Relaxed structures: amorphous Sb40Ge20Si10S30

A learned potential made each cell by melting and quenching, and DFT then relaxed it at 0 K.

A cell of the glass, with its volume free (20 Ge, 30 S, 40 Sb and 10 Si atoms), relaxed in r2SCAN+rVV10:
100
Lattice="14.151 0 0 0 14.151 0 0 0 14.151" pbc="T T T"
S 7.787 12.928 0.048
Sb 6.724 7.072 0.247
S 10.3 10.407 0.339
Sb 7.605 4.324 0.371
S 0.583 10.708 0.539
Sb 2.825 13.858 0.57
Sb 3.848 7.19 0.688
S 10.712 0.47 0.767
Sb 4.916 3.575 1.226
Sb 3.142 10.977 1.256
Ge 8.031 10.892 1.371
S 12.825 8.237 1.645
Si 8.888 13.775 1.606
Sb 5.268 0.712 1.681
S 11.05 3.89 1.785
Ge 0.56 2.406 1.899
Si 11.141 9.626 2.072
Sb 0.342 13.944 2.109
Si 10.339 1.937 2.268
Si 13.91 9.988 2.328
S 5.489 11.486 2.542
S 8.279 1.514 2.553
Ge 12.755 3.166 3.124
S 12.296 11.13 3.097
S 9.015 12.323 3.096
S 2.215 3.13 3.294
S 9.9 8.437 3.251
S 1.259 6.46 3.448
Ge 11.627 6.852 3.501
S 7.303 6.088 3.594
S 1.22 9.672 3.864
S 11.519 1.499 3.977
S 4.604 8.17 3.999
Si 5.349 10.186 4.184
Sb 3.04 12.806 4.211
Sb 4.752 1.014 4.493
Si 1.28 4.616 4.48
Si 6.54 7.712 4.764
S 7.322 9.698 4.84
Si 0.53 7.898 4.889
S 13.42 4.167 5.062
S 12.669 7.855 5.422
S 9.838 4.912 5.519
Si 7.754 5.284 5.53
Sb 6.662 13.339 5.617
S 4.116 11.09 5.672
S 6.702 3.487 5.939
Sb 13.916 1.096 6.136
S 2.65 4.608 6.14
Sb 9.103 0.678 6.151
Sb 1.165 12.73 6.507
S 6.905 6.886 6.702
S 1.747 8.014 6.666
Sb 10.628 12.48 6.903
Sb 2.4 1.452 7.002
Ge 11.425 5.179 7.261
Si 1.889 6.065 7.532
Ge 5.565 13.8 8
S 0.124 5.163 8.313
Sb 7.159 3.737 8.408
Sb 8.92 10.689 8.442
Sb 10.298 7.345 8.471
Ge 8.849 1.701 8.563
Sb 3.135 12.629 8.614
Ge 13.142 1.23 8.702
S 3.408 6.242 8.992
Sb 11.126 2.985 9.082
Sb 12.733 8.666 9.149
Sb 5.016 2.016 9.206
Sb 4.022 9.965 9.277
Ge 7.194 12.497 9.288
Sb 12.203 12.937 9.265
Sb 1.374 2.104 9.748
Ge 13.974 6.535 10.132
Sb 6.883 8.157 10.303
Ge 8.281 0.198 10.401
Ge 9.195 6.802 10.836
Ge 5.648 11.458 10.814
Ge 2.388 13.957 10.821
Ge 2.219 6.859 10.874
Ge 9.613 10.82 11.143
Sb 2.205 9.475 11.441
Sb 10.48 13.447 11.546
Sb 7.951 4.411 11.616
Sb 6.333 1.503 11.716
Sb 12.087 9.755 11.701
S 0.902 12.582 11.835
Ge 5.998 6.25 11.936
Sb 10.956 2.667 11.992
Sb 12.353 5.426 12.047
Sb 13.649 1.705 12.256
Sb 4.605 13.416 12.271
Ge 3.648 5.8 12.566
Sb 6.886 9.917 12.561
Sb 3.402 3.183 12.959
Sb 10.649 7.596 12.955
Ge 4.181 9.484 13.331
Sb 13.366 13.327 13.613
Ge 0.825 3.373 13.815
S 14.054 5.449 13.828

A cell of the glass, with its volume free (20 Ge, 30 S, 40 Sb and 10 Si atoms), relaxed in r2SCAN+rVV10:
100
Lattice="14.1065 0 0 0 14.1065 0 0 0 14.1065" pbc="T T T"
Sb 4.071 4.48 0.284
S 12.038 12.135 0.376
Ge 13.184 4.209 0.728
S 9.953 0.878 1.095
Si 7.25 12.888 1.349
Sb 6.215 5.957 1.408
Sb 10.608 4.791 1.463
Si 10.567 13.032 1.666
S 5.325 12.052 1.821
Sb 13.693 1.829 1.901
S 8.915 11.659 1.861
Sb 4.028 7.677 2.05
Si 13.114 11.998 2.22
S 0.962 12.853 2.16
Sb 0.233 6.088 2.253
Ge 11.127 2.35 2.488
Sb 1.746 10.543 2.637
S 7.133 0.457 2.651
S 13.45 9.991 2.844
S 3.751 1.199 2.941
Sb 3.026 5.107 2.955
Si 5.214 13.76 3.145
S 8.091 3.601 3.348
S 11.723 13.028 3.469
S 7.294 9.082 3.622
Sb 11.611 6.366 3.829
Sb 0.774 3.08 4.153
Sb 6.457 5.204 4.388
Sb 4.913 9.101 4.416
S 10.805 1.978 4.715
Ge 8.903 6.403 4.996
S 4.766 13.108 5.115
Ge 3.344 0.797 5.17
Si 9.033 3.053 5.172
S 10.251 10.384 5.259
Si 8.251 9.603 5.444
Sb 0.763 6.849 5.492
Sb 0.722 0.678 5.826
Sb 12.997 4.647 5.759
S 7.667 1.808 6.219
Sb 13.798 12.085 6.222
S 7.425 11.323 6.431
S 9.42 4.696 6.499
Ge 6.203 3.511 6.563
Sb 4.971 7.078 6.586
Sb 13.073 8.759 6.632
S 8.289 7.883 6.682
Sb 2.553 11.074 6.858
Si 9.496 11.58 6.88
S 9.931 13.623 6.913
Ge 4.225 2.18 7.011
Ge 2.532 6.162 7.331
Ge 2.7 3.758 8.082
Sb 5.058 9.497 8.058
Sb 0.473 2.201 8.346
Ge 0.912 9.559 8.282
Sb 11.268 7.261 8.424
Sb 5.215 0.36 8.738
S 10.091 10.521 8.667
Ge 13.252 12.842 8.7
Ge 11.139 0.08 8.786
Sb 6.699 4.783 8.894
Ge 3.099 12.76 8.882
Sb 12.957 5.023 8.986
Ge 2.091 7.689 9.225
Sb 10.714 2.754 9.277
Ge 1.096 14.051 9.67
Sb 7.745 2.286 9.83
Sb 13.585 10.62 10.246
Sb 4.054 4.489 10.25
S 6.902 11.655 10.304
Ge 0.213 6.773 10.424
Ge 9.16 11.612 10.399
Sb 4.173 8.629 10.623
S 9.926 13.661 10.672
S 8.062 8.008 10.782
Ge 3.244 11.193 10.81
Sb 12.162 8.254 10.97
Sb 3.978 1.785 11.225
S 10.252 5.288 11.661
Sb 11.572 1.829 11.852
Si 8.593 6.458 12.174
Ge 1.208 11.304 12.202
Sb 0.159 13.799 12.195
Sb 14.021 3.624 12.284
S 9.82 10.652 12.31
Ge 7.589 3.052 12.427
S 6.844 5.264 12.409
Si 6.346 11.86 12.359
S 4.333 12.454 12.418
Sb 1.578 6.126 12.56
Si 8.315 9.183 12.553
Ge 9.954 3.481 13.184
S 7.487 13.397 13.347
Sb 1.733 1.722 13.435
S 6.508 9.978 13.377
Sb 5.463 1.969 13.746
S 8.972 7.693 13.912
Sb 2.201 9.502 14.012
Sb 13.98 7.83 14.082

A cell of the glass, with its volume free (20 Ge, 30 S, 40 Sb and 10 Si atoms), relaxed in r2SCAN+rVV10:
100
Lattice="14.2863 0 0 0 14.2863 0 0 0 14.2863" pbc="T T T"
Sb 0.317 12.8 0.357
Sb 0.86 4.99 0.692
S 6.992 0.511 0.86
S 1.888 11.164 1.055
S 5.977 11.699 1.125
Sb 2.33 7.429 1.151
S 12.655 2.773 1.437
Sb 5.2 3.963 1.42
Si 10.59 2.014 1.466
S 6.326 7.882 1.541
S 11.197 14.27 1.972
Sb 13.379 9.69 2.203
Si 5.908 13.531 2.223
S 0.5 14.277 2.362
Si 12.938 1.018 2.636
S 9.352 2.979 2.739
Ge 3.623 5.7 2.682
S 4.014 0.033 2.753
Sb 11.522 5.398 2.987
Sb 1.652 3.973 3.321
Ge 0.856 8.002 3.317
Ge 5.379 7.221 3.516
Sb 11.407 8.186 3.759
Ge 14.07 5.777 3.942
Sb 8.847 9.371 3.991
S 6.783 13.347 4.127
Sb 4.724 9.707 4.336
Si 5.123 0.387 4.579
Sb 13.227 11.216 4.59
S 13.18 1.411 4.722
S 5.776 2.373 4.768
Sb 6.944 5.62 4.93
Sb 10.649 12.984 5.005
Sb 2.21 8.882 5.519
Ge 11.392 4.8 5.591
Sb 1.558 11.705 5.586
Ge 11.4 2.329 5.931
Ge 7.961 7.805 5.955
S 13.54 5.429 6.131
Ge 9.504 10.854 6.109
Sb 12.896 8.756 6.151
Sb 9.143 0.85 6.346
S 4.182 14.252 6.399
Ge 6.226 9.466 6.555
Sb 4.771 6.168 6.739
Sb 3.168 3.804 6.768
S 7.451 11.37 6.875
Ge 5.262 1.994 7.081
Sb 12.402 13.475 7.21
Sb 7.885 3.667 7.765
Ge 10.167 5.238 7.754
Sb 0.667 1.524 7.917
Ge 9.309 7.577 8.002
Sb 10.958 9.669 8.044
Sb 0.019 11.378 8.052
Ge 12.475 2.537 8.189
Sb 9.956 13.591 8.671
Ge 6.36 5.613 8.82
S 12.033 4.721 8.936
Ge 5.446 9.166 8.908
Sb 2.69 9.247 9
Sb 1.118 6.797 9.209
Ge 2.636 4.581 9.273
S 5.501 11.419 9.53
Ge 0.623 13.579 9.467
Sb 3.929 1.111 9.819
Sb 7.487 7.682 10.022
Sb 11.185 1.369 10.198
Sb 7.977 2.115 10.206
Ge 1.664 2.472 10.17
Ge 4.78 4.742 10.444
S 8.481 10.821 10.989
Sb 2.818 13.089 11.023
S 10.987 7.24 11.338
S 8.681 4.159 11.429
Si 6.39 11.194 11.424
Sb 13.069 13.908 11.4
Sb 1.555 9.866 11.601
Sb 5.515 2.492 11.693
Sb 1.343 7.091 12.057
S 6.283 13.208 12.19
S 12.201 4.093 12.339
S 11.581 10.621 12.373
Sb 0.38 1.758 12.497
Sb 4.059 6.214 12.533
S 5.534 9.747 12.665
Si 10.122 3.637 12.878
Si 11.145 8.631 12.949
Si 9.476 10.776 12.865
Si 11.514 5.975 12.985
Ge 3.483 11.11 13.167
S 2.043 14.273 13.175
S 9.934 1.712 13.68
Sb 3.117 3.765 13.691
S 9.279 8.941 13.948
S 12.56 7.483 14.114
S 9.217 12.484 14.077
Si 7.124 12.957 14.121
S 9.919 5.29 14.228
Sb 6.489 6.088 14.207

A cell of the glass, with its volume free (20 Ge, 30 S, 40 Sb and 10 Si atoms), relaxed in r2SCAN+rVV10:
100
Lattice="14.075 0 0 0 14.075 0 0 0 14.075" pbc="T T T"
Sb 9.606 7.486 0.413
S 7.472 1.503 0.47
Sb 7.312 5.742 0.467
Ge 11.04 0.074 0.565
Sb 5.098 13.012 0.552
Sb 13.194 1.637 0.767
Sb 5.319 7.858 0.755
Sb 3.405 10.773 0.831
Si 9.492 1.863 0.921
S 3.98 4.782 1.138
Sb 0.087 9.149 1.084
S 0.779 4.748 1.345
Sb 9.915 10.33 1.532
Sb 0.861 11.878 1.772
Sb 3.975 1.262 1.881
Sb 11.574 6.406 2.187
Ge 10.581 12.762 2.505
Si 2.457 5.329 2.574
Sb 6.795 12.162 2.764
S 9.993 2.276 2.974
S 2.421 7.388 2.976
Ge 2.01 14.047 3.119
Sb 7.517 4.867 3.222
Ge 6.051 8.617 3.22
Sb 12.238 9.001 3.33
Sb 13.758 1.17 3.567
Ge 8.478 8.926 3.554
Ge 9.47 6.577 3.813
Sb 4.507 10.733 3.804
Sb 12.858 12.527 3.804
Ge 9.212 0.31 3.887
Sb 6.5 0.57 4.094
S 2.856 4.035 4.192
Sb 5.723 6.506 4.813
Ge 0.825 7.596 4.829
S 13.858 5.414 4.919
Ge 2.513 13.505 5.482
S 8.182 9.765 5.683
Si 1.655 4.95 5.756
S 10.24 0.082 5.9
Sb 1.628 10.995 5.94
Sb 5.098 12.859 5.995
S 8.976 3.236 6.052
Ge 11.63 8.524 6.087
S 5.437 2.91 6.278
Sb 10.243 6.261 6.33
S 2.408 6.813 6.417
Sb 10.4 10.843 6.508
Sb 0.536 0.771 6.793
Sb 7.617 7.34 6.968
Sb 13.295 12.253 6.97
Si 9.519 1.549 7.244
Si 7.233 3.266 7.308
S 1.906 3.52 7.298
S 13.432 8.344 7.398
Sb 4.224 4.532 7.828
S 7.748 1.479 8.434
S 7.099 5.041 8.44
S 11.251 1.404 8.48
Sb 7.186 11.808 8.515
Sb 2.546 10.905 8.782
Sb 3.967 13.461 8.813
Sb 5.611 9.422 9.18
S 13.31 5.115 9.302
Sb 9.955 11.612 9.302
Ge 12.733 9.43 9.354
Sb 1.541 0.645 9.73
S 4.297 2.846 9.719
Sb 0.086 12.189 9.769
S 2.617 5.881 9.915
S 10.182 4.091 10.426
S 11.2 7.599 10.365
Si 10.666 2.001 10.461
Si 13.157 6.693 10.725
S 0.336 8.346 10.686
Sb 6.092 13.157 10.837
Si 12.27 4.183 10.918
Si 3.576 4.36 11.006
Sb 7.427 8.02 10.955
S 12.668 2.133 11.319
Ge 9.084 10.058 11.308
S 9.34 0.818 11.51
Ge 3.757 7.262 11.516
Ge 5.038 10.753 11.469
S 5.119 5.357 12.009
Sb 2.448 10.892 12.103
Ge 2.096 13.557 12.268
S 2.152 3.47 12.421
Ge 10.783 8.676 12.383
S 12.852 5.512 12.489
Ge 8.136 2.767 12.556
Sb 11.971 12.621 12.618
Sb 3.989 1.155 13.046
Ge 6.487 9.48 13.061
S 2.055 6.962 13.155
Sb 8.207 11.496 13.424
Ge 12.117 10.221 13.842
Ge 0.159 13.495 13.8
S 10.012 3.54 13.854
Si 2.274 5.039 13.922

A cell of the glass, with its volume free (20 Ge, 30 S, 40 Sb and 10 Si atoms), relaxed in r2SCAN+rVV10:
100
Lattice="14.1718 0 0 0 14.1718 0 0 0 14.1718" pbc="T T T"
Sb 4.806 1.865 0.092
S 12.752 2.917 0.212
S 11.894 6.325 0.309
Sb 11.331 11.18 0.35
Si 13.944 6.558 0.838
Sb 6.359 7.255 0.782
Ge 3.918 8.391 1.05
S 0.338 8.571 1.23
S 7.509 9.503 1.186
Sb 9.012 12.683 1.258
Ge 8.405 4.251 1.52
Si 12.133 4.514 1.455
Sb 4.157 11.039 1.626
S 7.916 1.937 1.654
S 1.417 1.699 1.935
Sb 10.491 0.754 2.244
Sb 4.329 4.641 2.198
S 12.809 13.704 2.179
S 13.936 5.198 2.496
S 10.494 4.185 2.734
Sb 4.911 0.347 3.144
Sb 11.118 8.666 3.114
Ge 6.294 10.316 3.138
Si 14.079 0.844 3.181
Sb 3.318 7.176 3.325
Sb 2.994 2.474 3.678
Sb 7.808 6.557 3.724
Ge 8.264 11.828 3.716
Sb 13.382 10.375 3.929
Sb 7.174 1.944 4.046
Ge 6.14 4.466 4.138
Ge 5.694 8.147 4.286
S 13.001 2.296 4.365
Ge 9.825 10.241 4.855
S 0.948 14.066 4.87
Sb 11.835 6.594 4.985
Sb 4.834 12.583 5.446
Sb 2.825 10.396 5.749
Ge 11.734 11.504 5.739
Si 0.186 1.609 5.857
Sb 13.856 8.407 6.041
Sb 8.157 12.933 6.214
Sb 9.077 6.632 6.319
Sb 10.837 13.974 6.35
S 1.393 3.295 6.431
S 3.366 6.453 6.411
Sb 4.893 4.473 6.526
Ge 4.591 8.397 6.504
Sb 8.43 9.324 6.904
Sb 6.946 1.276 7.076
Sb 3.486 0.107 7.318
S 13.593 1.148 7.795
Ge 6.969 5.66 7.781
Sb 12.722 10.339 7.898
S 12.585 4.492 7.956
Sb 1.866 11.955 8.01
Sb 9.356 2.428 8.13
Si 0.072 3.167 8.087
Sb 6.05 11.481 8.653
S 10.519 13.124 8.67
Sb 5.939 7.912 8.791
Ge 10.352 9.538 8.831
Sb 5.637 0.037 9.322
S 14.006 7.296 9.591
S 10.413 7.375 9.611
Si 13.536 5.222 9.721
Sb 8.155 4.435 9.773
Ge 9.044 0.383 9.909
S 0.988 3.854 9.878
Sb 3.528 6.673 9.859
Sb 3.615 11.553 10.194
S 1.77 0.432 10.545
Sb 5.636 3.29 10.483
Si 12.193 7.29 10.769
S 12.721 1.474 10.93
Ge 7.347 11.021 10.947
Ge 3.578 9.057 11.032
Ge 9.775 10.686 10.961
S 13.345 12.15 11.04
S 12.245 5.233 11.387
Si 14.057 14.103 11.466
Ge 10.8 0.624 11.773
Ge 5.909 9.221 11.947
Ge 11.303 12.378 12.055
Sb 4.76 5.46 12.159
Sb 7.215 6.946 12.221
S 12.465 8.78 12.209
S 1.799 9.52 12.4
Sb 7.141 1.905 12.484
Si 2.321 0.743 12.606
S 7.019 12.382 12.757
S 2.854 2.77 12.954
Sb 10.118 9.007 13.044
Sb 9.178 3.889 13.127
S 4.027 13.867 13.28
S 0.533 0.015 13.499
S 1.289 6.087 13.565
Ge 10.743 1.882 13.947
Ge 6.005 10.711 13.895
Si 1.901 8.115 13.963

A cell of the glass, with its volume free (20 Ge, 30 S, 40 Sb and 10 Si atoms), relaxed in r2SCAN+rVV10:
100
Lattice="14.0447 0 0 0 14.0447 0 0 0 14.0447" pbc="T T T"
Sb 2.884 12.497 0.023
Sb 12.097 7.87 0.103
Sb 7.315 9.682 0.061
Sb 1.464 7.141 0.189
Sb 10.285 13.75 0.253
Sb 9.5 6.394 0.413
Sb 6.602 1.944 0.741
Sb 13.102 0.066 0.799
Sb 13.689 11.234 0.806
Ge 3.792 10.15 0.923
Sb 0.908 4.59 1.427
Ge 10.254 2.159 1.506
Ge 4.874 3.645 1.73
Sb 5.711 6.211 1.728
S 2.328 1.153 2.277
Ge 5.842 12.956 2.279
Sb 1.949 8.883 2.398
Ge 8.427 8.037 2.579
Sb 5.951 10.242 2.575
Ge 9.965 12.768 2.793
Sb 12.571 2.032 2.868
Ge 3.319 13.122 2.884
Sb 8.146 2.468 3.121
Ge 9.796 10.282 3.137
S 11.976 9.482 3.363
Sb 3.48 6.703 3.554
Ge 7.818 13.808 3.581
S 4.463 3.428 3.947
S 13.355 6.356 4.024
Si 3.036 1.866 4.145
S 9.806 6.727 4.065
Si 11.648 7.655 4.395
Sb 0.017 13.095 4.532
Sb 11.388 0.095 4.607
S 3.815 0.119 5.007
S 4.901 8.07 5.104
S 1.502 2.808 5.283
Sb 8.868 10.17 5.688
S 6.852 5.381 5.832
Si 13.856 6.91 6.024
S 1.606 8.071 6.087
S 13.229 11.307 6.111
Ge 0.722 0.971 6.336
S 2.424 11.491 6.33
Sb 7.819 12.789 6.251
S 12.016 7.846 6.523
Si 5.367 6.682 6.618
S 3.742 5.371 7.13
S 5.498 1.67 7.25
S 12.851 1.731 7.287
S 8.776 2.938 7.376
S 0.37 5.432 7.452
Ge 4.083 10.179 7.517
Sb 11.029 10.864 7.541
Si 7.852 4.847 7.632
Si 2.122 6.661 7.601
Si 0.773 11.389 7.586
Sb 10.082 13.563 7.948
Ge 5.878 12.002 8.023
S 9.249 6.381 8.094
Ge 2.175 0.438 8.233
S 5.907 7.828 8.369
Si 7.01 2.416 8.518
Ge 4.622 0.051 8.638
S 0.138 9.659 8.674
S 0.632 12.962 9.007
Si 7.912 7.686 9.11
S 8.956 9.525 9.106
S 6.544 4.387 9.235
Ge 13.307 2.35 9.423
Sb 11.899 4.532 9.634
S 2.538 7.342 9.6
Sb 1.886 2.69 9.7
S 3.361 10.754 9.715
Si 1.818 9.351 9.933
S 7.477 1.129 10.128
Sb 7.22 11.067 10.23
Sb 9.478 12.872 10.769
S 12.465 0.909 11.032
Sb 5.147 1.174 11.074
S 7.567 7.211 11.153
Sb 11.542 10.854 11.179
Sb 11.987 7.703 11.271
Sb 9.716 3.676 11.398
Sb 13.905 5.476 11.376
Ge 9.62 6.362 11.771
Sb 4.432 4.852 11.933
S 1.089 9.404 11.937
Sb 0.335 11.805 12.123
Sb 5.056 12.521 12.114
Sb 2.005 1.221 12.175
Sb 4.798 9.13 12.701
Ge 13.542 1.774 12.823
Sb 7.051 4.22 13.069
Ge 13.106 4.165 13.543
Ge 4.126 6.794 13.712
Sb 2.952 3.411 13.85
Ge 10.657 3.986 13.919
Sb 10.903 10.549 13.941
Sb 7.178 12.642 13.989
